Relaxed structures: amorphous Hf61Sc28Ta11 oxide

A learned potential made each cell by melting and quenching, and DFT then relaxed it at 0 K.

A cell of the glass, with its volume free (Hf21O67Sc10Ta4), relaxed in r2SCAN+rVV10:
102
Lattice="10.742 0 0 0 10.742 0 0 0 10.742" pbc="T T T"
O 6.121 9.757 0.132
Hf 4.552 0.192 0.295
Ta 3.79 3.43 0.334
Hf 9.972 8.842 0.319
O 10.065 6.743 0.402
O 5.27 7.342 0.424
O 10.513 2.133 0.452
O 7.98 2.655 0.506
O 5.929 4.368 0.711
Hf 1.376 6.282 0.716
O 8.92 10.602 0.821
O 2.922 4.934 0.875
Hf 6.983 6.249 0.858
Sc 9.702 4.089 1.041
O 2.966 1.565 1.073
O 7.962 8.042 1.05
O 0.866 10.69 1.34
O 3.65 9.441 1.476
Hf 6.44 2.498 1.928
Sc 7.261 9.794 1.951
O 0.464 5.1 2.101
O 8.279 5.243 2.121
O 5.331 0.799 2.211
Hf 9.902 1.12 2.181
O 4.463 3.219 2.195
O 2.561 7.316 2.178
O 0.089 8.363 2.163
Ta 4.56 7.714 2.313
Hf 1.863 9.345 2.493
O 5.929 6.294 2.648
O 9.811 3.03 2.839
O 7.912 1.082 2.894
Hf 3.427 1.736 3.114
O 5.707 8.983 3.084
O 8.343 9.254 3.611
O 1.715 2.653 3.652
O 2.545 0.04 3.771
O 10.507 0.073 3.829
Hf 7.332 5.3 3.835
O 6.532 3.509 3.872
Hf 0.206 4.357 3.934
Sc 10.054 8.378 3.976
O 4.089 7.494 4.223
O 1.343 8.745 4.524
O 0.198 6.479 4.616
Sc 8.457 0.217 4.753
O 4.122 2.573 4.848
O 2.125 4.938 4.752
O 9.029 4.938 4.912
Sc 2.349 6.9 4.969
O 6.717 6.727 5.179
Sc 5.549 8.766 5.262
Hf 1.174 10.59 5.445
Hf 2.277 3.127 5.632
O 0.203 3.172 5.746
Hf 5.873 3.085 5.827
O 6.875 10.249 5.764
O 7.66 1.932 5.899
O 9.491 8.305 6.025
O 3.999 9.701 6.093
O 10.033 0.155 6.283
Hf 9.828 6.342 6.292
O 2.277 1.223 6.494
O 4.885 4.899 6.51
Sc 9.161 3.04 6.942
O 7.221 4.302 6.868
Ta 6.49 6.193 7.005
O 2.925 6.817 6.977
O 5.116 1.716 7.114
O 6.072 8.128 7.237
O 1.368 9.526 7.303
O 2.461 4.035 7.444
Hf 6.905 0.608 7.453
Hf 3.725 0.161 7.568
O 8.218 6.542 7.618
O 10.036 4.79 7.692
Hf 9.975 9.434 7.763
O 0.184 7.178 7.868
Ta 3.705 5.337 8.114
O 8.381 10.502 8.442
O 7.692 2.246 8.546
O 10.354 2.217 8.496
Hf 2 7.954 8.527
O 5.506 10.457 8.59
Sc 0.844 3.726 8.689
O 5.43 6.3 8.687
O 3.779 8.712 8.961
O 4.518 3.991 9.289
Hf 9.557 6.198 9.284
O 9.141 8.239 9.296
Hf 5.637 8.453 9.273
O 2.466 6.068 9.392
O 3.043 0.328 9.53
O 10.72 10.442 9.565
Sc 9.039 1.246 9.797
Sc 6.661 3.546 9.76
O 2.197 2.886 9.94
O 7.941 5.237 10.034
O 0.166 4.798 10.19
Hf 1.363 1.038 10.425
O 1.248 8.167 10.412
O 5.426 2.021 10.695

A cell of the glass, with its volume free (Hf21O67Sc10Ta4), relaxed in r2SCAN+rVV10:
102
Lattice="10.6823 0 0 0 10.6823 0 0 0 10.6823" pbc="T T T"
O 9.389 6.465 0.037
O 8.175 2.051 0.181
Sc 8.273 4.478 0.183
Hf 2.771 3.621 0.253
O 1.987 7.666 0.478
O 3.392 5.517 0.687
O 4.179 9.281 0.739
Hf 7.198 0.329 0.779
Sc 5.456 5.238 0.963
O 7.203 8.934 1.032
Hf 1.512 9.578 0.986
Hf 9.943 1.885 1.322
O 10.295 8.768 1.291
O 4.426 3.34 1.478
O 9.684 3.863 1.501
O 2.873 0.544 1.571
O 1.451 2.948 1.639
O 0.694 5.855 1.608
O 7.434 6.117 1.667
O 4.962 7.052 1.866
O 0.451 0.311 2.126
O 5.614 0.867 2.082
Sc 9.648 6.951 2.062
O 8.553 0.673 2.285
Sc 2.619 6.599 2.285
O 6.943 3.619 2.393
Ta 6.698 7.682 2.532
Hf 4.278 10.034 2.595
O 2.512 8.746 2.675
Ta 5.439 2.716 3.016
Ta 0.282 4.416 2.962
Hf 1.857 1.479 3.175
O 8.518 8.265 3.195
Sc 9.593 9.961 3.207
O 10.566 2.438 3.346
O 2.187 4.784 3.281
O 9.429 5.499 3.443
O 5.56 8.923 3.66
O 3.482 2.601 3.866
Sc 7.578 4.815 4.128
O 0.837 7.058 4.081
O 5.345 4.369 4.192
O 3.193 10.67 4.232
O 3.583 6.745 4.265
O 6.677 6.697 4.252
O 0.489 9.755 4.528
O 5.686 1.696 4.703
Hf 2.11 8.548 4.702
Hf 3.433 4.64 4.814
O 8.193 3.045 4.878
O 0.205 4.295 5.027
O 9.199 0.469 5.206
O 1.451 1.617 5.193
Hf 10.259 2.328 5.384
Hf 5.148 7.59 5.359
Hf 3.672 1.384 5.8
Hf 10.642 6.386 5.786
O 8.656 5.631 5.954
O 3.586 8.643 6.108
Hf 7.124 1.889 6.228
O 2.164 5.617 6.222
O 9.256 8.024 6.186
Hf 10.194 9.733 6.328
O 3.422 3.357 6.407
O 6.399 8.806 6.369
O 1.055 8.284 6.512
O 5.585 6.227 6.795
O 5.285 0.844 6.964
Sc 7.584 7.236 7.018
O 9.187 2.485 7.105
O 2.625 0.293 7.244
O 6.815 3.523 7.345
O 1.156 2.93 7.639
Hf 8.901 4.457 7.618
O 7.721 0.561 7.711
O 0.08 5.533 7.72
Ta 2.117 4.551 7.815
O 10.495 0.315 7.867
Sc 2.556 8.831 7.867
Hf 6.124 9.967 8.019
Hf 5.748 4.952 8.491
O 7.719 5.782 8.5
O 7.53 8.52 8.647
Hf 1.505 1.183 8.664
O 3.771 4.381 8.783
O 2.452 6.949 8.763
O 4.374 9.152 8.818
Hf 9.061 1.503 9.004
O 10.553 8.185 9.143
O 9.259 3.616 9.368
O 1.39 4.594 9.734
O 2.023 10.093 9.742
O 3.033 1.964 9.797
O 5.949 0.36 9.861
O 5.447 6.412 9.875
Hf 0.749 6.54 9.982
Hf 8.864 8.456 10.106
Sc 4.001 0.172 10.209
O 0.118 1.54 10.181
O 6.401 4.116 10.246
O 8.767 10.451 10.171
Sc 3.949 7.54 10.264

A cell of the glass, with its volume free (Hf21O63Sc9Ta3), relaxed in r2SCAN+rVV10:
96
Lattice="10.6686 0 0 0 10.6686 0 0 0 10.6686" pbc="T T T"
O 2.713 4.311 0.125
Hf 9.125 2.424 0.247
O 0.376 3.028 0.157
Sc 7.638 10.23 0.467
Hf 7.434 5.295 0.784
Hf 10.315 7.151 0.825
Hf 5.073 8.127 0.863
O 9.333 9.099 0.963
O 1.366 0.094 1.136
O 7.111 1.396 1.143
O 4.294 1.926 1.194
O 3.687 9.612 1.288
O 8.12 3.638 1.738
Hf 1.542 4.084 1.701
O 9.67 1.045 1.774
O 0.97 8.419 1.95
O 6.63 9.045 1.946
Hf 3.077 0.747 2.04
O 6.256 6.522 1.973
O 3.767 6.999 2.005
O 0.851 6.009 2.063
O 8.821 6.46 2.192
Ta 10.48 10.048 2.197
O 1.792 2.343 2.655
O 10.419 3.84 2.655
Ta 6.917 2.32 2.782
O 5.839 3.811 3.05
O 2.874 4.72 3.211
Sc 4.82 5.603 3.248
Hf 2.152 7.121 3.246
Hf 7.454 7.783 3.335
Sc 10.437 2.135 3.553
Sc 9.957 5.472 3.626
O 9.185 9.243 3.596
O 0.573 0.199 3.821
O 6.079 0.943 3.865
O 3.306 0.985 4.021
O 8.4 1.826 3.986
Sc 2.665 3.125 4.544
O 6.265 6.441 4.646
O 3.703 6.856 4.58
O 1.556 8.667 4.586
O 0.78 6.349 4.677
O 8.837 6.956 4.808
O 6.651 8.998 4.786
O 9.18 4.388 5.071
Hf 7.873 0.13 5.218
O 0.672 2.611 5.26
Hf 10.28 8.268 5.314
Hf 2.038 10.512 5.254
Hf 4.882 0.974 5.525
O 4.619 2.972 5.462
O 3.985 9.72 5.503
Hf 4.992 8.012 5.639
Sc 7.736 5.527 5.903
O 2.522 4.374 6.081
O 9.039 9.498 6.27
O 6.484 0.469 6.52
Sc 1.805 6.14 6.496
O 3.037 1.264 6.551
O 9.065 1.295 6.595
Hf 9.851 3.157 6.608
O 0.814 10.515 6.802
O 3.338 7.481 7.015
O 0.31 7.566 7.047
O 7.872 3.773 7.051
Sc 3.951 3.614 7.241
O 5.697 7.821 7.529
O 0.11 4.995 7.603
O 8.146 6.4 7.69
O 5.269 5.183 7.762
Hf 9.659 10.571 8.073
Hf 1.917 1.026 8.231
O 0.285 2.44 8.214
O 5.359 2.619 8.536
O 2.689 5.507 8.468
Hf 6.71 3.986 8.635
Ta 4.152 6.744 8.562
Hf 10.003 6.725 8.583
O 8.905 8.821 8.742
O 2.785 2.806 8.792
Hf 7.161 7.851 8.913
Hf 1.182 4.089 9.233
O 0.588 10.519 9.299
O 3.134 10.622 9.322
O 8.692 0.875 9.681
O 8.351 3.978 9.873
O 3.499 7.907 9.931
O 0.594 7.953 9.88
O 5.73 6.755 9.959
O 6.313 9.274 10.073
O 0.074 5.574 10.173
Sc 4.277 3.079 10.326
O 8.46 6.754 10.291
Hf 2.025 9.384 10.368
O 5.892 4.281 10.6

A cell of the glass, with its volume free (Hf21O67Sc10Ta4), relaxed in r2SCAN+rVV10:
102
Lattice="10.8388 0 0 0 10.8388 0 0 0 10.8388" pbc="T T T"
O 10.422 8.612 0.009
O 8.071 1.86 0.333
O 8.343 5.103 0.355
Hf 9.709 6.836 0.373
O 3.035 6.567 0.487
Hf 0.838 9.907 0.668
Sc 5.283 2.568 0.781
O 6.079 6.653 0.765
O 3.608 0.241 1.249
O 9.861 0.155 1.195
Sc 2.222 1.829 1.366
Ta 7.915 0.224 1.543
O 0.41 6.28 1.608
O 6.094 0.99 1.804
O 0.265 2.783 1.82
O 4.44 8.499 1.837
O 3.699 2.953 2.071
O 8.483 7.054 2.134
O 1.61 8.855 2.17
O 6.959 9.486 2.16
O 5.968 3.95 2.295
Sc 7.745 4.902 2.329
Hf 2.57 7.023 2.276
O 1.221 0.558 2.642
Hf 6.297 7.511 2.624
Hf 4.967 10.287 2.611
Hf 0.384 4.648 2.751
O 2.386 5.003 2.886
O 4.512 6.312 3.084
O 8.447 1.054 3.165
O 9.278 4.118 3.238
Ta 4.28 4.397 3.194
Hf 10.318 1.693 3.587
O 7.065 6.161 3.946
Hf 1.562 9.887 4.027
Sc 9.17 7.183 4.088
O 3.663 10.217 4.106
O 2.425 7.694 4.285
O 5.707 8.685 4.261
O 0.676 3.299 4.395
O 10.83 5.861 4.375
O 0.051 8.48 4.551
O 0.018 0.236 4.795
O 4.039 3.744 4.876
O 8.352 8.774 4.856
O 5.975 0.496 5.019
O 2.602 1.447 5.325
O 9.244 2.434 5.359
O 6.912 3.863 5.376
Hf 3.98 8.29 5.393
Sc 9.905 4.376 5.547
Hf 2.146 3.231 5.814
Sc 1.035 7.043 5.778
Hf 7.189 1.971 5.852
O 2.319 5.34 5.939
O 8.696 6.15 5.88
Hf 6.902 9.632 5.904
Sc 9.956 9.659 5.942
O 4.97 6.613 6.048
O 2.341 9.702 5.989
O 8.417 0.184 6.201
Hf 4.068 0.443 6.166
Hf 6.735 5.579 6.212
O 4.961 9.479 6.671
O 5.233 1.953 6.994
O 10.768 5.588 7.043
O 0.404 3.16 7.061
O 2.82 7.571 7.08
Sc 9.976 1.529 7.188
O 10.73 8.167 7.202
Ta 3.556 5.753 7.317
O 7.611 8.182 7.381
O 0.196 10.731 7.411
O 7.837 2.316 7.709
O 2.875 3.619 7.743
O 5.218 4.749 7.69
Hf 9.288 6.828 7.875
Sc 1.67 9.567 7.892
O 3.218 0.359 8.063
O 7.742 5.41 8.079
O 6.857 10.412 8.051
Hf 4.615 2.967 8.642
Hf 0.887 4.644 8.606
O 2.538 5.788 8.895
O 9.588 1.164 9.149
O 5.666 7.186 9.103
Ta 6.837 8.836 9.161
Hf 7.541 1.058 9.25
O 10.425 6.08 9.444
O 5.592 1.379 9.757
O 8.198 7.471 9.757
Hf 6.835 5.602 9.917
Hf 3.728 0.163 9.992
O 0.243 3.541 10.048
O 2.26 9.499 9.996
O 5.124 9.502 9.973
O 5.707 3.96 10.142
O 3.476 2.293 10.34
O 7.676 10.11 10.448
O 1.159 0.952 10.712
Sc 4.438 7.671 10.731
Hf 10.231 1.97 10.824

A cell of the glass, with its volume free (Hf21O67Sc10Ta4), relaxed in r2SCAN+rVV10:
102
Lattice="10.806 0 0 0 10.806 0 0 0 10.806" pbc="T T T"
O 1.756 7.947 0.159
O 5.038 1.377 0.303
O 3.045 5.225 0.426
O 0.629 4.219 0.632
O 10.375 9.666 0.611
Hf 9.014 8.042 0.758
Sc 9.979 2.778 0.885
Hf 5.349 8.846 1.199
O 2.986 2.523 1.305
O 5.72 4.657 1.376
O 3.625 9.855 1.533
O 8.758 6.232 1.577
O 7.822 2.352 1.771
Hf 7.7 4.529 1.815
O 7.213 8.327 1.753
Ta 4.16 0.908 2.029
Hf 2.154 4.18 2.107
O 10.679 1.362 2.152
Hf 2.396 8.013 2.205
O 1.27 6.251 2.299
O 4.334 7.499 2.47
O 5.794 10.572 2.507
O 1.383 9.734 2.575
Ta 10.406 10.439 2.648
O 8.474 10.477 2.587
O 9.573 4.214 2.715
O 9.768 8.32 2.746
O 5.414 2.21 2.873
Hf 7.193 1.141 3.346
Sc 10.036 6.306 3.28
O 3.072 1.039 3.577
O 1.066 3.273 3.635
O 3.445 4.083 3.687
Hf 7.791 8.739 3.709
O 7.104 4.447 3.81
O 2.544 8.211 4.212
Hf 5.326 3.633 4.306
O 8.819 1.814 4.405
Hf 9.987 3.401 4.502
O 8.361 6.97 4.492
Sc 2.167 10.24 4.536
Sc 4.347 7.411 4.568
O 6.005 8.396 4.594
O 10.688 10.399 4.638
O 7.534 10.423 4.894
O 10.45 5.352 4.999
Hf 2.283 3.01 5.241
O 5.235 5.647 5.151
O 6.277 2.077 5.28
Sc 7.491 5.504 5.65
O 4.007 10.196 5.88
O 2.052 1.161 5.982
Sc 5.936 9.89 6.008
O 4.187 3.278 6.13
O 8.563 3.808 6.121
O 0.441 3.142 6.216
O 2.259 4.937 6.245
Sc 8.034 1.772 6.299
O 1.572 9.433 6.371
O 3.741 7.289 6.682
Hf 10.527 10.186 6.756
Hf 0.326 5.106 6.933
Hf 4.218 5.282 6.91
O 10.714 7.142 6.861
O 9.699 1.123 7.152
O 6.218 4.592 7.256
Hf 2.89 0.044 7.423
O 6.638 0.492 7.378
Sc 1.832 7.747 7.375
O 8.801 9.253 7.414
Sc 5.548 2.434 7.53
O 8.402 6.235 7.568
O 6.066 8.642 7.619
O 0.979 0.268 8.273
O 4.153 1.262 8.353
Hf 0.157 2.245 8.422
O 10.053 4.158 8.43
Ta 9.439 7.638 8.356
O 7.322 2.604 8.521
O 1.439 6.018 8.576
O 0.23 8.812 8.575
Hf 7.954 4.483 8.692
O 2.918 9.071 8.666
O 1.961 2.974 8.815
O 4.235 6.019 8.768
Hf 4.641 8.03 8.832
Hf 7.182 10.016 8.894
O 4.862 3.57 9.563
O 8.172 8.396 9.724
O 6.735 5.637 9.822
O 5.554 9.498 10.028
O 10.321 1.72 10.133
Hf 3.322 2.198 10.062
O 10.069 6.846 10.099
Hf 1.165 9.801 10.139
O 7.733 0.411 10.284
O 2.397 0.462 10.432
Ta 5.006 5.289 10.536
Hf 1.187 5.968 10.521
Sc 6.931 2.079 10.65
O 8.315 3.818 10.703
O 4.846 7.267 10.765

A cell of the glass, with its volume free (Hf21O67Sc10Ta4), relaxed in r2SCAN+rVV10:
102
Lattice="10.7932 0 0 0 10.7932 0 0 0 10.7932" pbc="T T T"
O 5.791 5.262 0.095
O 1.593 2.753 0.18
Hf 4.112 6.369 0.643
O 8.218 4.057 0.911
O 4.243 8.446 0.936
Sc 2.369 9.426 0.922
O 0.643 5.623 1.082
O 9.232 8.991 1.185
O 5.241 3.064 1.348
O 0.975 0.308 1.573
Hf 1.794 4.119 1.623
O 0.893 8.294 1.594
O 6.344 9.94 1.791
Sc 8.95 2.348 1.934
Hf 9.994 6.892 1.887
Hf 5.001 1.148 1.962
Hf 6.829 5.198 1.968
O 3.463 5.134 2.16
O 8.116 6.529 2.263
O 5.407 6.765 2.272
O 3.489 10.464 2.318
O 0.232 3.057 2.498
Hf 10.526 9.772 2.569
O 6.978 1.693 2.669
O 3.264 2.29 2.758
Hf 4.997 8.75 2.898
O 9.284 0.529 2.966
O 8.759 3.634 3.448
Sc 7.458 10.68 3.449
O 9.838 8.149 3.538
O 10.4 5.64 3.559
Hf 2.071 0.908 3.677
Sc 4.13 3.963 3.695
O 6.158 4.414 3.664
O 5.389 10.71 3.797
O 1.18 9.939 4.022
O 1.869 4.442 4.22
Ta 10.678 3.773 4.301
O 3.711 8.216 4.311
O 6.478 8.216 4.425
Hf 7.246 2.909 4.646
O 0.856 2.069 4.91
O 5.083 2.481 4.967
Hf 10.155 6.953 5.106
O 3.282 0.295 5.185
O 7.173 0.931 5.249
Sc 4.984 6.949 5.323
O 4.145 5.114 5.414
O 9.364 2.969 5.617
Sc 2.309 9.189 5.58
Ta 5.237 0.495 5.667
O 1.193 7.435 5.689
O 9.415 8.845 5.854
O 0.066 5.01 6.028
Hf 2.162 5.569 6.124
O 8.486 6.428 6.071
Hf 7.445 8.315 6.308
O 6.911 3.87 6.36
O 5.839 9.723 6.458
O 0.705 10.518 6.639
O 3.523 7.273 6.666
Sc 10.667 1.734 6.811
Sc 4.825 3.549 6.807
Sc 8.748 4.509 6.91
O 6.139 6.976 7.075
O 2.72 3.909 7.185
O 9.134 0.47 7.296
O 4.786 1.411 7.353
Ta 10.127 9.608 7.492
O 2.813 9.643 7.625
O 8.229 8.847 8.072
O 9.37 2.898 8.177
O 1.906 6.319 8.176
O 1.123 1.89 8.536
O 5.35 4.46 8.517
Ta 3.235 7.946 8.451
O 8.145 5.268 8.745
O 10.652 8.118 8.703
Hf 3.735 0.425 8.89
Hf 6.365 6.194 8.912
Sc 8.475 1.095 9.133
Hf 2.075 3.673 9.091
O 4.647 9.404 9.108
O 3.728 2.475 9.415
O 0.205 4.606 9.367
O 4.517 6.895 9.408
O 10.14 10.459 9.481
O 7.225 2.585 9.662
Hf 9.116 3.95 9.905
Hf 0.747 6.517 9.892
Hf 8.923 8.627 10.049
O 7.594 10.38 10.1
O 2.278 10.678 10.124
Hf 5.456 3.209 10.177
O 6.99 7.762 10.188
O 2.283 7.872 10.172
Hf 0.654 1.051 10.423
O 2.717 5.056 10.52
O 9.618 6.755 10.602
Hf 5.955 9.481 10.641
O 5.01 0.664 10.717
O 9.626 2.01 10.756
